Relaxed surfaces of Li3Y5S8 (R-3m)

Miller indices refer to the conventional cell with roughly a = 7.8 Å, c = 18.9 Å. A slab's termination, or an adsorbate's site, needn't be the most stable one. Unless it was free, the lattice is the bulk crystal's, which may come from another functional.

A (01-12) slab (6 Li, 16 S and 10 Y atoms), relaxed in r2SCAN+rVV10 with the first 16 atoms held:
32
Lattice="7.6846 0 0 0 7.7339 0 0 0 23.5125" pbc="T T F"
Y 0.049 0 10.383
Y 3.892 0 10.383
S 1.95 1.953 10.411
S 5.833 1.953 10.355
Li 0.049 3.867 10.383
Y 3.892 3.867 10.383
S 1.95 5.781 10.411
S 5.833 5.781 10.355
S 0.114 0 13.108
S 3.906 0 13.116
Li 1.995 1.933 13.109
Y 5.838 1.933 13.109
S 0.085 3.867 13.101
S 3.876 3.867 13.11
Li 1.995 5.8 13.109
Y 5.838 5.8 13.109
S 0.041 0 7.609
S 3.805 0 7.644
S 0.047 3.867 7.594
S 3.835 3.867 7.608
Y 1.91 1.957 7.753
Li 5.884 2.053 7.805
Li 5.884 5.681 7.805
Y 1.91 5.777 7.753
Li 3.74 0 15.584
Y 0.102 0 15.71
Y 0.123 3.867 15.7
Y 3.936 3.867 15.713
S 5.867 1.936 15.936
S 5.867 5.798 15.936
S 2.013 1.939 15.959
S 2.013 5.795 15.959

A (01-15) slab (12 Li, 32 S and 20 Y atoms), relaxed in r2SCAN+rVV10 with the first 24 atoms held:
64
Lattice="7.7339 0 0 3.8669 12.7955 0 0 0 29.2478" pbc="T T F"
Y 1.933 5.14 12.561
Y 5.8 5.14 12.561
Li 3.867 11.538 12.561
Y 7.734 11.538 12.561
S 1.914 0.474 13.345
S 5.82 0.474 13.345
S 3.867 6.914 13.397
S 7.734 6.885 13.39
Y 3.867 2.219 14.197
Y 7.734 2.219 14.197
Li 5.8 8.616 14.197
Li 9.667 8.616 14.197
S 3.867 10.348 15.005
S 7.734 10.319 14.998
S 1.914 3.963 15.05
S 5.82 3.963 15.05
Y 3.867 5.695 15.834
Li 7.734 5.695 15.834
Y 5.8 12.092 15.834
Y 9.667 12.092 15.834
S 5.82 7.426 16.618
S 9.648 7.426 16.618
S 3.867 1.041 16.664
S 7.734 1.071 16.671
Li 5.789 7.93 8.127
Li 9.679 7.93 8.127
S 3.867 9.334 8.381
S 7.734 9.307 8.446
Y 5.77 10.987 9.449
Y 9.697 10.987 9.449
Y 7.734 4.676 9.518
Li 3.867 4.797 9.789
S 1.985 6.297 9.951
S 5.749 6.297 9.951
S 7.734 12.736 10.047
S 3.867 12.754 10.025
Y 3.867 8.02 10.933
Y 7.734 7.998 10.95
Li 1.904 1.405 11.065
Li 5.83 1.405 11.065
S 7.734 3.288 11.701
S 3.867 3.353 11.673
S 5.781 9.795 11.799
S 9.687 9.795 11.799
Li 1.918 2.824 17.546
Li 5.816 2.824 17.546
Y 3.867 9.146 17.513
Y 7.734 9.163 17.533
S 3.867 4.488 18.295
S 7.734 4.512 18.286
S 5.802 10.95 18.299
S 9.666 10.95 18.299
Li 3.867 0.015 18.967
Y 3.867 12.688 19.029
Y 1.916 6.316 19.324
Y 5.818 6.316 19.324
S 3.867 7.992 19.864
S 7.734 8.013 19.882
S 1.924 1.452 20.008
S 5.81 1.452 20.008
Y 7.734 3.326 20.638
Y 3.867 3.269 20.652
S 1.954 4.814 21.541
S 5.78 4.814 21.541

A (12-35) slab (15 Li, 40 S and 25 Y atoms), relaxed in r2SCAN+rVV10 with the first 28 atoms held:
80
Lattice="7.6846 0 0 -3.7929 20.0884 0 0 0 25.7931" pbc="T T F"
S 5.833 7.036 11.301
S 0.114 17.106 11.322
S 3.906 17.108 11.33
S 1.95 7.051 11.355
Li 0.049 5.201 11.847
Y 3.892 5.201 11.847
Y -1.847 15.245 11.847
Li 1.995 15.245 11.847
S 5.833 3.351 12.339
S 1.95 3.366 12.394
S 0.085 13.382 12.365
S 3.876 13.385 12.373
Y 0.049 1.479 12.897
Y 3.892 1.479 12.897
Y -1.847 11.523 12.897
Li 1.995 11.523 12.897
S 0.114 9.662 13.42
S 3.906 9.665 13.428
S 2.04 19.68 13.399
S -1.843 19.696 13.454
Li 1.995 7.802 13.946
Y 5.838 7.802 13.946
Y 0.099 17.846 13.946
Li 3.941 17.846 13.946
S 2.04 15.996 14.438
S 0.085 5.939 14.463
S 3.876 5.941 14.471
S -1.843 16.011 14.493
Y 3.913 19.81 7.913
Li 5.798 9.309 8.002
S -1.882 18.086 8.055
S 1.988 18.122 8.08
S 3.921 7.985 8.232
S 0.02 8.052 8.216
Y 1.913 6.344 8.743
Li 5.878 6.372 8.808
Y 0.046 16.36 8.818
Y 3.865 16.323 8.861
S 0.074 4.387 9.11
S -1.861 14.439 9.148
S 1.944 14.441 9.088
S 3.857 4.428 9.218
Y 1.953 2.665 9.805
Li 5.836 2.96 9.861
Y 3.842 12.701 9.876
Li 0.252 12.717 9.993
S -1.882 10.813 10.137
S -0.081 0.755 10.267
S 3.876 0.772 10.282
S 1.965 10.848 10.321
Li 1.864 19.024 10.622
Y 3.861 8.942 10.703
Y 0.058 8.97 10.717
Y -1.826 18.995 10.752
Y 5.879 4.022 15.045
Y 0.044 14.109 14.984
Y 3.983 14.094 15.01
Li 1.865 3.959 15.341
S 2.056 12.226 15.53
S 0.071 2.172 15.564
S 3.938 2.181 15.621
S -1.852 12.21 15.572
Li 3.899 10.273 15.774
Li 1.882 0.153 15.907
Y 5.904 0.268 15.953
Y 0.092 10.384 15.999
S 0.15 18.615 16.622
S 1.983 8.599 16.721
S 5.862 8.567 16.654
S 3.977 18.598 16.654
Li -1.834 16.825 16.89
Y 0.123 6.607 17.005
Y 3.872 6.716 16.98
Y 2.087 16.76 16.958
S 5.782 4.948 17.626
S 0.115 14.993 17.63
Li 3.844 3.511 17.672
S 2.031 4.977 17.725
S 3.847 14.842 17.671
Y 1.883 13.211 17.966

A (01-11) slab (15 Li, 40 S and 25 Y atoms), relaxed in r2SCAN+rVV10 with the first 28 atoms held:
80
Lattice="7.7339 0 0 -3.8669 19.9223 0 0 0 25.8131" pbc="T T F"
S 0 16.91 11.34
S 3.867 16.936 11.325
S 1.953 7.015 11.351
S 5.781 7.015 11.351
Y 0 5.14 11.855
Y 3.867 5.14 11.855
Li -1.933 15.101 11.855
Li 1.933 15.101 11.855
S 1.953 3.264 12.359
S 5.781 3.264 12.359
S 0 13.265 12.385
S 3.867 13.292 12.371
Y 0 1.444 12.907
Li 3.867 1.444 12.907
Y -1.933 11.405 12.907
Y 1.933 11.405 12.907
S 0 9.519 13.442
S 3.867 9.545 13.428
S -1.914 19.546 13.454
S 1.914 19.546 13.454
Li 1.933 7.709 13.958
Li 5.8 7.709 13.958
Y 0 17.671 13.958
Y 3.867 17.671 13.958
S 0 5.874 14.488
S 3.867 5.9 14.474
S -1.914 15.795 14.462
S 1.914 15.795 14.462
Y 3.869 19.526 7.908
S 3.829 7.924 8.078
S 0.05 7.99 8.149
Li 1.99 9.339 8.088
S -1.946 17.924 8.129
S 1.954 17.921 8.128
Y 1.943 6.202 8.82
Y 5.795 6.313 8.788
Y 0.006 16.219 8.819
Li 3.866 16.226 8.948
S -1.919 14.324 9.095
S 1.913 14.305 9.081
S -0.036 4.387 9.191
S 3.897 4.364 9.2
Y -0.016 12.594 9.881
Y 3.882 12.609 9.874
Li 2.216 2.558 10.013
Li 5.57 2.583 9.998
S 1.96 10.689 10.138
S 0.006 0.804 10.202
S -1.958 10.707 10.203
S 3.875 0.762 10.344
Li 3.956 8.841 10.492
Y -0.012 8.899 10.796
Y -1.898 18.84 10.771
Y 1.905 18.838 10.771
Y 1.882 3.983 15.029
Y 5.852 3.982 15.025
Y 3.856 13.903 15.024
Li 0.088 13.969 15.295
S 0.001 2.128 15.575
S 3.865 2.125 15.648
S 1.909 12.113 15.606
S -1.907 12.129 15.672
Li 1.805 0.231 15.84
Li 5.891 0.185 15.857
Y 0.016 10.22 15.933
Y 3.851 10.231 15.925
S 3.848 18.422 16.614
S 0.043 18.453 16.644
S 1.928 8.485 16.715
S 5.802 8.502 16.728
Li -0.003 6.6 16.897
Y 3.874 6.677 16.965
Y 1.919 16.493 17.028
Y -1.894 16.601 16.996
S 5.77 4.847 17.694
S 1.972 4.85 17.695
Li -1.879 13.468 17.724
S 3.926 14.83 17.664
S -0.027 14.864 17.725
Y 3.869 3.204 17.984

A (12-35) slab (15 Li, 40 S and 25 Y atoms), relaxed in r2SCAN+rVV10 with the first 28 atoms held:
80
Lattice="7.6846 0 0 -3.7929 20.0884 0 0 0 25.8477" pbc="T T F"
Y 0.099 6.68 11.345
Y 3.941 6.68 11.345
Li -1.798 16.724 11.345
Y 2.045 16.724 11.345
S 2.04 4.793 11.847
S 5.842 4.808 11.902
S 0.113 14.866 11.877
S 4.006 14.863 11.868
Y 0.099 2.958 12.394
Li 3.941 2.958 12.394
Li -1.798 13.003 12.394
Y 2.045 13.003 12.394
S 2.04 1.108 12.886
S 5.842 1.124 12.941
S 0.084 11.142 12.92
S 3.976 11.14 12.911
Y 2.045 9.281 13.443
Li 5.887 9.281 13.443
Y 0.148 19.325 13.443
Y 3.991 19.325 13.443
S -1.752 17.438 13.946
S 0.113 7.422 13.975
S 4.006 7.419 13.967
S 2.049 17.453 14
Y 2.045 5.559 14.493
Li 5.887 5.559 14.493
Li 0.148 15.603 14.493
Y 3.991 15.603 14.493
S 0.159 9.384 7.657
S 2.005 19.411 7.672
Y 6.063 7.671 8.292
Li 1.732 7.606 8.426
Y 0.238 17.689 8.355
S -1.823 15.95 8.541
Li 3.637 17.76 8.487
S 3.956 6.013 8.6
S 2.028 15.845 8.648
S 0.087 5.777 8.729
Y 5.73 4.058 9.363
Y 0.051 14.11 9.381
Y 3.983 14.148 9.38
Li 2.033 3.944 9.464
S 0.054 2.257 9.742
S -1.837 12.244 9.705
S 2.06 12.262 9.697
S 3.895 2.233 9.784
Y 5.841 0.37 10.101
Y 0.139 10.407 10.132
Li 2.024 0.705 10.435
Li 4.043 10.663 10.552
S 2.054 8.552 10.769
S 5.842 8.579 10.763
S 0.055 18.604 10.8
S 3.991 18.585 10.801
S 0.065 3.667 15.038
S 3.998 3.677 15.018
S -1.753 13.74 15.051
S 2.008 13.753 15.056
Li 5.891 1.61 15.411
Y 0.127 11.777 15.442
Y 2.054 1.811 15.659
Y 3.964 11.883 15.723
S -1.767 10.025 16.113
S 2.027 9.995 16.12
S -3.636 20.022 16.076
S 0.205 20.054 16.095
Li -0.069 8.157 16.329
Y 4.016 8.146 16.472
Li 1.979 18.102 16.458
Y -1.667 18.173 16.503
S 3.995 16.508 17.126
S 2.082 6.413 17.18
S 5.91 6.393 17.23
S 0.126 16.319 17.286
Li 2.319 14.718 17.393
Y 3.955 4.506 17.492
Y 0.18 4.571 17.498
Y -1.945 14.646 17.553
S 2.045 2.824 18.191
S 3.936 12.928 18.167
